Relaxed surfaces of Cs2SnBr6 (Fm-3m)

Miller indices refer to the conventional cell with roughly a = 10.7 Å. A slab's termination, or an adsorbate's site, needn't be the most stable one. Unless it was free, the lattice is the bulk crystal's, which may come from another functional.

A (111) slab (18 Br, 6 Cs and 3 Sn atoms), relaxed in r2SCAN+rVV10:
27
Lattice="7.6215 0 0 -3.8107 6.6004 0 0 0 31.9373" pbc="T T F"
Br 0 2.158 8.224
Br -1.942 5.522 8.224
Br 1.942 5.522 8.224
Cs 3.811 2.2 8.335
Sn 0 0 9.701
Br 1.844 1.065 11.255
Br 5.777 1.065 11.255
Cs 0 4.4 11.307
Br 3.811 4.471 11.255
Cs 0 0 14.411
Br -1.856 3.329 14.454
Br 1.856 3.329 14.454
Br 0 6.543 14.454
Sn 0 4.4 15.969
Cs 3.811 2.2 17.527
Br 0 2.257 17.483
Br -1.856 5.472 17.483
Br 1.856 5.472 17.483
Cs 0 4.4 20.63
Br 1.966 1.135 20.683
Br 5.655 1.135 20.683
Br 3.811 4.33 20.683
Sn 3.811 2.2 22.236
Cs 0 0 23.602
Br 3.811 0.043 23.714
Br 1.942 3.279 23.714
Br 5.679 3.279 23.714

A (331) slab (30 Br, 10 Cs and 5 Sn atoms), relaxed in r2SCAN+rVV10:
45
Lattice="7.6215 0 0 3.8107 16.6106 0 0 0 29.8824" pbc="T T F"
Br 1.891 1.335 8.205
Br 5.731 1.335 8.205
Br 7.622 4.319 9.407
Cs 3.811 4.311 9.484
Sn 7.622 1.747 9.928
Br 1.944 7.458 10.648
Br 5.678 7.458 10.648
Br 3.811 15.812 10.617
Cs 7.622 15.931 10.667
Br 1.83 2.19 11.812
Br 5.791 2.19 11.812
Br 3.811 10.453 11.888
Cs 7.622 10.376 11.995
Sn 3.811 7.886 12.424
Cs 7.622 5.242 13.079
Br 3.811 5.332 13.054
Br 5.774 13.556 13.127
Br 9.469 13.556 13.127
Cs 7.621 0.035 14.294
Br 1.967 8.283 14.271
Br 5.654 8.283 14.271
Br 7.621 16.54 14.333
Sn 7.621 13.988 14.941
Br 7.621 11.436 15.549
Br 1.843 3.082 15.611
Br 5.778 3.082 15.611
Cs 3.811 11.331 15.588
Br 7.621 6.033 16.829
Cs 3.811 6.123 16.803
Br 5.774 14.419 16.755
Br 9.469 14.42 16.755
Sn 7.621 3.479 17.459
Cs 3.811 0.989 17.887
Br 7.621 0.912 17.994
Br 5.641 9.175 18.07
Br 9.602 9.175 18.07
Br 1.867 3.907 19.234
Br 5.755 3.907 19.234
Cs 7.621 12.045 19.215
Br 3.811 12.164 19.265
Sn 3.811 9.619 19.955
Cs 7.621 7.054 20.398
Br 3.81 7.046 20.475
Br 5.701 10.03 21.677
Br 9.541 10.03 21.677

A (110) slab (18 Br, 6 Cs and 3 Sn atoms), relaxed in r2SCAN+rVV10:
27
Lattice="7.6215 0 0 0 10.7784 0 0 0 27.7119" pbc="T T F"
Br 1.89 0 8.205
Br 5.731 0 8.205
Sn 0 0 9.975
Cs 3.811 2.543 10.145
Br 0 2.63 10.063
Br 0 8.149 10.063
Cs 3.811 8.236 10.145
Br 1.828 0 11.914
Br 5.793 0 11.914
Br 1.963 5.389 11.991
Br 5.659 5.389 11.991
Cs 0 2.668 13.856
Br 3.811 2.767 13.856
Sn 3.811 5.389 13.856
Br 3.811 8.012 13.856
Cs 0 8.111 13.856
Br 1.963 5.389 15.721
Br 5.659 5.389 15.721
Br 1.828 0 15.798
Br 5.793 0 15.798
Cs 3.811 2.543 17.566
Br 0 2.63 17.649
Br 0 8.149 17.649
Cs 3.811 8.236 17.566
Sn 0 0 17.737
Br 1.89 0 19.507
Br 5.731 0 19.507

A (211) slab (30 Br, 10 Cs and 5 Sn atoms), relaxed in r2SCAN+rVV10 with the first 18 atoms held:
45
Lattice="7.6215 0 0 0 18.6687 0 0 0 28.4518" pbc="T T F"
Br 1.956 1.515 12.532
Br 5.666 1.515 12.532
Br 1.855 10.931 12.59
Br 5.766 10.931 12.59
Br 3.811 17.154 13.603
Br 3.811 7.738 13.719
Cs 0 7.779 13.661
Sn 0 12.446 13.661
Cs 0 17.113 13.661
Br 1.855 13.961 14.732
Br 5.766 13.961 14.732
Br 1.956 4.708 14.79
Br 5.666 4.708 14.79
Br 0 10.931 15.804
Br 0 1.515 15.919
Cs 3.811 1.556 15.862
Sn 3.811 6.223 15.862
Cs 3.811 10.89 15.862
Br 1.791 4.73 8.185
Br 5.831 4.73 8.185
Br 3.811 1.546 9.326
Cs 0 1.53 9.362
Sn 0 5.998 9.525
Br 1.793 7.69 10.208
Br 5.828 7.69 10.208
Br 1.948 17.151 10.391
Br 5.674 17.151 10.391
Cs 3.811 4.682 11.445
Sn 3.811 18.653 11.437
Br 0 13.987 11.531
Br 0 4.561 11.61
Cs 3.811 14.003 11.58
Br 1.943 7.716 16.924
Br 5.679 7.716 16.924
Br 1.833 17.131 16.912
Br 5.788 17.131 16.912
Cs 0 4.593 17.94
Cs 0 13.972 17.933
Br 3.811 4.666 17.983
Sn 0 18.626 18.052
Br 3.811 13.631 18.402
Br 1.865 1.415 19.147
Br 5.756 1.415 19.147
Cs 3.811 16.807 19.881
Br 0 16.992 20.147
